Relaxed surfaces of Zr3TiC4 (Cmmm)

Miller indices refer to the conventional cell with roughly a = 6.5 Å, b = 9.2 Å, c = 3.3 Å. A slab's termination, or an adsorbate's site, needn't be the most stable one. Unless it was free, the lattice is the bulk crystal's, which may come from another functional.

A (010) slab (8 C, 2 Ti and 6 Zr atoms), relaxed in RPBE with the first 8 atoms held:
16
Lattice="3.2925 0 0 0 6.572 0 0 0 22.0141" pbc="T T F"
C 0 0 6.273
C 0 3.286 6.335
Zr 1.646 1.657 6.372
Zr 1.646 4.915 6.372
Zr 0 0 8.617
C 1.646 1.704 8.617
Ti 0 3.286 8.617
C 1.646 4.868 8.617
Zr 1.646 1.655 10.919
C 0 3.286 10.924
Zr 1.646 4.917 10.919
C 0 0 10.971
Ti 0 0 13.087
Zr 0 3.286 13.217
C 1.646 1.57 13.271
C 1.646 5.002 13.271

A (010) slab (8 C, 2 Ti and 6 Zr atoms), relaxed in RPBE with the first 8 atoms held:
16
Lattice="3.2925 0 0 0 6.572 0 0 0 22.0141" pbc="T T F"
C 1.646 1.572 6.232
C 1.646 5 6.232
Zr 0 3.286 6.297
Ti 0 0 6.41
C 0 0 8.53
Zr 1.646 1.643 8.574
C 0 3.286 8.617
Zr 1.646 4.929 8.574
Zr 0 0 10.876
C 1.646 1.703 10.894
Ti 0 3.286 10.863
C 1.646 4.869 10.894
Zr 1.646 1.659 13.131
Zr 1.646 4.913 13.131
C 0 0 13.228
C 0 3.286 13.171

A (010) slab with O added as an adsorbate (16 C, 1 O, 4 Ti and 12 Zr atoms), relaxed in RPBE with the first 16 atoms held:
33
Lattice="-6.5849 0 0 -3.2925 -6.572 0 0 0 22.0141" pbc="T T F"
C -6.585 -3.286 6.335
C -3.292 -3.286 6.335
C -3.292 0 6.273
C 0 0 6.273
Zr -8.231 -4.915 6.372
Zr -4.939 -4.915 6.372
Zr -4.939 -1.657 6.372
Zr -1.646 -1.657 6.372
C -8.231 -4.868 8.617
C -4.939 -4.868 8.617
Ti -6.585 -3.286 8.617
Ti -3.292 -3.286 8.617
C -4.939 -1.704 8.617
C -1.646 -1.704 8.617
Zr -3.292 0 8.617
Zr 0 0 8.617
Zr -8.231 -4.895 10.901
Zr -4.939 -4.905 10.92
C -6.579 -3.282 10.916
C -3.298 -3.282 10.916
Zr -4.939 -1.657 10.909
Zr -1.646 -1.661 10.96
C -3.29 0 10.982
C -0.002 0 10.982
Ti -9.802 -6.52 13.065
Ti -6.661 -6.519 13.065
C -8.23 -5.082 13.216
C -4.939 -4.972 13.266
Zr -6.563 -3.295 13.25
Zr -3.314 -3.294 13.25
C -4.939 -1.58 13.261
C -1.646 -1.563 13.321
O -1.647 -2.336 14.469

A (010) slab with O added as an adsorbate (16 C, 1 O, 4 Ti and 12 Zr atoms), relaxed in RPBE with the first 16 atoms held:
33
Lattice="-6.5849 0 0 -3.2925 -6.572 0 0 0 22.0141" pbc="T T F"
C -6.585 -3.286 6.335
C -3.292 -3.286 6.335
C -3.292 0 6.273
C 0 0 6.273
Zr -8.231 -4.915 6.372
Zr -4.939 -4.915 6.372
Zr -4.939 -1.657 6.372
Zr -1.646 -1.657 6.372
C -8.231 -4.868 8.617
C -4.939 -4.868 8.617
Ti -6.585 -3.286 8.617
Ti -3.292 -3.286 8.617
C -4.939 -1.704 8.617
C -1.646 -1.704 8.617
Zr -3.292 0 8.617
Zr 0 0 8.617
Zr -8.243 -4.92 10.921
Zr -4.92 -4.926 10.948
C -6.583 -3.286 10.936
C -3.296 -3.283 10.918
Zr -4.952 -1.664 10.899
Zr -1.657 -1.653 10.911
C -6.587 -0.01 10.963
C -3.295 -0.006 10.979
Ti -6.54 -0.03 13.12
Ti -3.388 -0.035 13.065
C -8.141 -5.019 13.217
Zr -3.275 -3.258 13.241
Zr -6.634 -3.24 13.197
C -4.951 -5.036 13.337
C -4.938 -1.555 13.263
C -1.639 -1.622 13.272
O -4.108 -5.072 14.411
